Relaxed structures: C2/c BiO2(100) on I-4 Cu2ZnSnS4(100)

2 cells of BiO2(100) on 1 of Cu2ZnSnS4(100), with [001] along [010]; the film is strained by +4.2% and −3.0% in the plane and −0.2% along its normal. The learned potential PET-MAD placed the film on the substrate, for up to three pairs of terminations. DFT then relaxed up to 6 Å on each side of the interface, with the rest of the substrate held and the rest of the film rigid, and the same atoms of each slab alone.

The interface (32 Bi, 18 Cu, 64 O, 36 S, 9 Sn and 9 Zn atoms), relaxed in r2SCAN+rVV10:
168
Lattice="5.3958 0 0 0 10.7689 0 0 0 61.44" pbc="T T F"
S 1.843 4.797 6.914
S 3.369 6.274 7.018
Sn 2.123 8.341 8.128
Zn 5.387 5.524 8.303
Cu 2.264 3.329 8.503
Cu 0.347 10.395 8.893
S 1.499 1.409 9.436
S 4.068 4.079 9.589
S 4.008 9.297 9.601
S 1.252 6.74 9.812
Cu 2.706 5.37 10.907
Zn 2.773 10.751 10.9
Sn 0.036 2.68 10.991
Cu 5.345 8.118 11.054
S 4.066 6.667 12.258
S 1.294 9.521 12.269
S 4.011 1.289 12.384
S 1.458 4.083 12.367
Cu 0 0 13.664
Cu 2.698 2.692 13.664
Zn 0 5.385 13.664
Sn 2.698 8.077 13.664
S 1.393 1.3 14.934
S 3.968 4.085 14.969
S 1.305 6.684 15.091
S 4.125 9.469 15.057
Zn 2.698 0 16.362
Sn 0 2.692 16.362
Cu 2.698 5.385 16.362
Cu 0 8.077 16.362
S 4.091 6.684 17.632
S 1.27 9.469 17.667
S 4.003 1.3 17.789
S 1.428 4.085 17.755
Cu 0 0 19.06
Cu 2.698 2.692 19.06
Zn 0 5.385 19.06
Sn 2.698 8.077 19.06
S 1.393 1.3 20.33
S 3.968 4.085 20.365
S 1.305 6.684 20.487
S 4.125 9.469 20.453
Zn 2.698 0 21.758
Sn 0 2.692 21.758
Cu 2.698 5.385 21.758
Cu 0 8.077 21.758
S 4.091 6.684 23.028
S 1.27 9.469 23.063
S 4.003 1.3 23.185
S 1.428 4.085 23.15
Cu 0 0 24.456
Cu 2.698 2.692 24.456
Zn 0 5.385 24.456
Sn 2.698 8.077 24.456
S 1.383 1.289 25.723
S 3.93 4.083 25.741
S 1.291 6.707 25.849
S 4.074 9.557 25.84
Sn 5.311 2.631 27.103
Cu 2.648 5.392 27.13
Cu 0.07 8.218 27.06
Zn 2.591 10.762 27.221
S 4.085 6.824 28.162
S 1.312 4.058 28.435
S 1.356 9.357 28.552
S 3.89 1.373 28.713
Cu 5.016 10.373 29.39
Zn 0.017 5.632 29.547
Cu 3.083 3.278 29.559
Sn 3.279 8.374 29.963
S 3.5 4.919 30.933
S 1.918 6.347 30.863
Bi 0.514 3.85 32.547
Bi 0.502 9.455 32.544
O 2.395 8.534 32.922
O 5.125 7.536 33.037
O 5.031 2.01 33.081
O 2.27 2.854 33.168
O 1.65 0.005 34.012
O 1.666 5.337 33.961
O 4.572 4.701 34.119
O 4.556 10.152 34.15
Bi 0.128 6.551 34.804
Bi 2.852 9.135 34.836
Bi 0.12 1.196 34.89
Bi 2.834 3.75 34.895
O 3.828 7.431 35.669
O 1.169 8.197 35.689
O 3.844 2.09 35.787
O 1.167 2.82 35.822
O 3.318 4.72 36.641
O 0.619 5.651 36.63
O 3.302 10.07 36.634
O 0.615 0.254 36.667
Bi 2.458 1.031 37.748
Bi 2.458 6.416 37.748
Bi 5.178 3.935 37.753
Bi 5.178 9.319 37.753
O 4.298 0.241 38.858
O 1.599 4.725 38.858
O 4.298 5.626 38.858
O 1.599 10.11 38.858
O 1.034 2.136 39.81
O 3.734 2.837 39.813
O 1.034 7.521 39.81
O 3.734 8.221 39.813
Bi 4.773 1.137 40.675
Bi 2.076 3.829 40.674
Bi 4.773 6.522 40.675
Bi 2.076 9.213 40.674
O 3.12 0.136 41.538
O 0.421 4.824 41.534
O 3.12 5.52 41.538
O 0.421 10.208 41.534
O 5.252 2.04 42.486
O 2.558 2.924 42.486
O 5.252 7.424 42.486
O 2.558 8.308 42.486
Bi 1.686 1.242 43.6
Bi 4.362 3.724 43.595
Bi 1.686 6.627 43.6
Bi 4.362 9.108 43.595
O 3.502 2.033 44.705
O 0.806 2.933 44.705
O 3.502 7.417 44.705
O 0.806 8.318 44.705
O 0.241 0.145 45.66
O 2.938 4.829 45.657
O 0.241 5.529 45.66
O 2.938 10.213 45.657
Bi 3.98 1.137 46.52
Bi 1.281 3.83 46.521
Bi 3.98 6.521 46.52
Bi 1.281 9.214 46.521
O 2.324 2.132 47.381
O 5.023 2.828 47.385
O 2.324 7.516 47.381
O 5.023 8.213 47.385
O 4.461 0.232 48.332
O 1.76 4.732 48.333
O 4.461 5.616 48.332
O 1.76 10.117 48.333
Bi 0.87 1.031 49.441
Bi 3.589 3.935 49.447
Bi 0.87 6.416 49.441
Bi 3.589 9.319 49.447
O 2.745 0.265 50.567
O 0.04 4.706 50.554
O 2.745 5.649 50.567
O 0.04 10.09 50.554
O 4.901 2.148 51.428
O 4.901 7.532 51.428
O 2.248 2.904 51.485
O 2.248 8.288 51.485
Bi 3.238 1.205 52.337
Bi 3.238 6.589 52.337
Bi 0.551 3.785 52.35
Bi 0.551 9.169 52.35
O 1.505 0.234 53.078
O 1.505 5.618 53.078
O 4.413 4.968 53.23
O 4.413 10.352 53.23
O 0.959 2.882 54.145
O 0.959 8.267 54.145
O 3.726 1.927 54.184
O 3.726 7.311 54.184
Bi 0.167 0.995 54.685
Bi 0.167 6.379 54.685

The strained slab of C2/c BiO2(100) alone (32 Bi and 64 O atoms), relaxed in r2SCAN+rVV10:
96
Lattice="5.3958 0 0 0 10.7689 0 0 0 35.84" pbc="T T F"
Bi 0.463 4.034 6.855
Bi 0.464 9.416 6.856
O 2.3 3.102 7.336
O 2.301 8.485 7.337
O 5.055 2.167 7.399
O 5.054 7.551 7.399
O 1.6 0.048 8.299
O 1.6 5.433 8.299
O 4.503 4.82 8.43
O 4.504 10.204 8.43
Bi 0.075 1.246 9.175
Bi 2.796 3.817 9.179
Bi 0.075 6.631 9.175
Bi 2.797 9.201 9.179
O 3.79 2.137 10.053
O 1.126 2.884 10.077
O 3.789 7.521 10.054
O 1.127 8.268 10.078
O 0.578 0.323 10.972
O 3.273 4.767 10.953
O 0.578 5.707 10.972
O 3.273 10.151 10.953
Bi 2.423 1.093 12.07
Bi 5.142 3.997 12.075
Bi 2.423 6.478 12.07
Bi 5.142 9.381 12.075
O 4.263 0.303 13.181
O 1.563 4.787 13.18
O 4.263 5.688 13.181
O 1.563 10.172 13.18
O 0.999 2.199 14.132
O 3.698 2.899 14.135
O 0.999 7.583 14.132
O 3.698 8.283 14.135
Bi 4.738 1.2 14.997
Bi 2.041 3.891 14.996
Bi 4.738 6.584 14.997
Bi 2.041 9.275 14.996
O 3.084 0.198 15.86
O 0.385 4.886 15.856
O 3.084 5.582 15.86
O 0.385 10.27 15.856
O 5.216 2.102 16.808
O 2.522 2.986 16.808
O 5.216 7.486 16.808
O 2.522 8.37 16.808
Bi 1.65 1.304 17.922
Bi 4.326 3.786 17.917
Bi 1.65 6.689 17.922
Bi 4.326 9.17 17.917
O 3.467 2.095 19.027
O 0.77 2.996 19.027
O 3.467 7.479 19.027
O 0.77 8.38 19.027
O 0.206 0.207 19.982
O 2.902 4.891 19.979
O 0.206 5.591 19.982
O 2.902 10.275 19.979
Bi 3.945 1.199 20.843
Bi 1.246 3.892 20.843
Bi 3.945 6.583 20.843
Bi 1.246 9.276 20.843
O 2.289 2.194 21.703
O 4.988 2.89 21.707
O 2.289 7.578 21.703
O 4.988 8.275 21.707
O 4.426 0.294 22.654
O 1.724 4.794 22.655
O 4.426 5.678 22.654
O 1.724 10.179 22.655
Bi 0.834 1.093 23.763
Bi 3.554 3.997 23.768
Bi 0.834 6.478 23.763
Bi 3.554 9.381 23.768
O 2.71 0.327 24.889
O 0.004 4.768 24.876
O 2.71 5.711 24.889
O 0.004 10.152 24.876
O 4.866 2.21 25.75
O 2.212 2.966 25.807
O 4.866 7.594 25.75
O 2.212 8.35 25.807
Bi 3.202 1.267 26.659
Bi 0.516 3.847 26.672
Bi 3.202 6.651 26.659
Bi 0.516 9.232 26.672
O 1.469 0.296 27.4
O 1.469 5.68 27.4
O 4.377 5.03 27.552
O 4.377 10.414 27.552
O 3.691 1.989 28.506
O 0.924 2.944 28.467
O 3.691 7.373 28.506
O 0.924 8.329 28.467
Bi 0.132 1.057 29.007
Bi 0.132 6.441 29.007

The interface (32 Bi, 18 Cu, 64 O, 36 S, 9 Sn and 9 Zn atoms), relaxed in r2SCAN+rVV10:
168
Lattice="5.3958 0 0 0 10.7689 0 0 0 64" pbc="T T F"
S 1.429 9.623 7.409
S 3.938 6.584 7.473
Sn 2.661 8.156 8.722
Cu 0.255 10.191 9.115
Zn 5.148 5.97 9.173
Cu 2.686 2.675 9.941
S 1.24 1.166 10.267
S 4.138 4.163 10.319
S 1.423 6.748 10.417
S 4.058 9.38 10.397
Cu 2.729 5.372 11.694
Cu 0.019 8.05 11.678
Zn 2.709 10.719 11.691
Sn 0.029 2.676 11.782
S 4.102 6.687 12.993
S 1.262 9.462 13.031
S 1.463 4.11 13.128
S 3.975 1.28 13.156
Cu 0 0 14.42
Cu 2.698 2.692 14.42
Zn 0 5.385 14.42
Sn 2.698 8.077 14.42
S 1.393 1.3 15.69
S 3.968 4.085 15.725
S 1.305 6.684 15.847
S 4.125 9.469 15.813
Zn 2.698 0 17.118
Sn 0 2.692 17.118
Cu 2.698 5.385 17.118
Cu 0 8.077 17.118
S 4.091 6.684 18.388
S 1.27 9.469 18.423
S 4.003 1.3 18.545
S 1.428 4.085 18.511
Cu 0 0 19.816
Cu 2.698 2.692 19.816
Zn 0 5.385 19.816
Sn 2.698 8.077 19.816
S 1.393 1.3 21.086
S 3.968 4.085 21.121
S 1.305 6.684 21.243
S 4.125 9.469 21.209
Zn 2.698 0 22.514
Sn 0 2.692 22.514
Cu 2.698 5.385 22.514
Cu 0 8.077 22.514
S 4.091 6.684 23.784
S 1.27 9.469 23.819
S 4.003 1.3 23.941
S 1.428 4.085 23.906
Cu 0 0 25.212
Cu 2.698 2.692 25.212
Zn 0 5.385 25.212
Sn 2.698 8.077 25.212
S 1.432 1.271 26.482
S 3.933 4.111 26.501
S 1.3 6.68 26.639
S 4.134 9.465 26.604
Sn 5.353 2.656 27.833
Cu 2.655 5.345 27.946
Cu 5.383 8.058 27.936
Zn 2.698 10.721 27.966
S 3.995 6.737 29.184
S 1.341 9.361 29.236
S 1.25 4.129 29.308
S 4.172 1.168 29.391
Cu 2.722 2.673 29.741
Zn 0.259 5.954 30.431
Cu 5.158 10.166 30.518
Sn 2.778 8.135 30.883
S 1.536 6.512 32.107
S 3.862 9.735 32.188
Bi 0.925 3.376 34.44
Bi 0.925 8.78 34.45
O 2.777 2.463 34.894
O 2.748 7.803 34.949
O 0.137 1.499 34.964
O 0.087 6.913 34.998
O 2.057 4.782 35.867
O 2.078 10.173 35.903
O 4.964 4.169 36.004
O 4.96 9.559 36.026
Bi 0.539 0.591 36.759
Bi 3.259 3.167 36.754
Bi 0.536 5.985 36.76
Bi 3.259 8.545 36.772
O 4.252 1.49 37.623
O 1.586 2.237 37.64
O 4.252 6.869 37.652
O 1.587 7.615 37.674
O 3.735 4.117 38.528
O 1.04 5.046 38.547
O 3.731 9.5 38.543
O 1.031 10.446 38.562
Bi 2.879 0.44 39.654
Bi 0.202 3.343 39.659
Bi 2.879 5.824 39.654
Bi 0.202 8.728 39.659
O 2.019 4.134 40.764
O 4.718 5.034 40.764
O 2.019 9.518 40.764
O 4.718 10.419 40.764
O 1.454 1.545 41.716
O 4.154 2.245 41.719
O 1.454 6.93 41.716
O 4.154 7.63 41.719
Bi 5.194 0.546 42.58
Bi 2.497 3.237 42.58
Bi 5.194 5.931 42.58
Bi 2.497 8.622 42.58
O 0.841 4.232 43.44
O 3.54 4.929 43.444
O 0.841 9.617 43.44
O 3.54 10.313 43.444
O 0.277 1.449 44.392
O 2.978 2.333 44.391
O 0.277 6.833 44.392
O 2.978 7.717 44.391
Bi 2.106 0.651 45.505
Bi 4.782 3.132 45.501
Bi 2.106 6.035 45.505
Bi 4.782 8.517 45.501
O 3.922 1.442 46.61
O 1.226 2.342 46.611
O 3.922 6.826 46.61
O 1.226 7.727 46.611
O 3.358 4.237 47.562
O 0.662 4.938 47.566
O 3.358 9.622 47.562
O 0.662 10.322 47.566
Bi 4.4 0.545 48.426
Bi 1.701 3.238 48.427
Bi 4.4 5.93 48.426
Bi 1.701 8.623 48.427
O 2.745 1.54 49.286
O 0.048 2.237 49.29
O 2.745 6.925 49.286
O 0.048 7.621 49.29
O 2.18 4.141 50.238
O 4.882 5.025 50.238
O 2.18 9.525 50.238
O 4.882 10.409 50.238
Bi 1.29 0.44 51.347
Bi 1.29 5.824 51.347
Bi 4.009 3.343 51.352
Bi 4.009 8.728 51.352
O 0.46 4.114 52.46
O 3.166 5.058 52.473
O 0.46 9.499 52.46
O 3.166 10.443 52.473
O 5.322 1.556 53.334
O 5.322 6.941 53.334
O 2.668 2.312 53.391
O 2.668 7.697 53.391
Bi 3.658 0.614 54.243
Bi 3.658 5.998 54.243
Bi 0.972 3.194 54.256
Bi 0.972 8.578 54.256
O 1.925 5.027 54.984
O 1.925 10.412 54.984
O 4.833 4.377 55.135
O 4.833 9.761 55.135
O 4.146 1.335 56.09
O 1.38 2.291 56.05
O 4.146 6.72 56.09
O 1.38 7.675 56.05
Bi 0.587 0.404 56.591
Bi 0.587 5.788 56.591
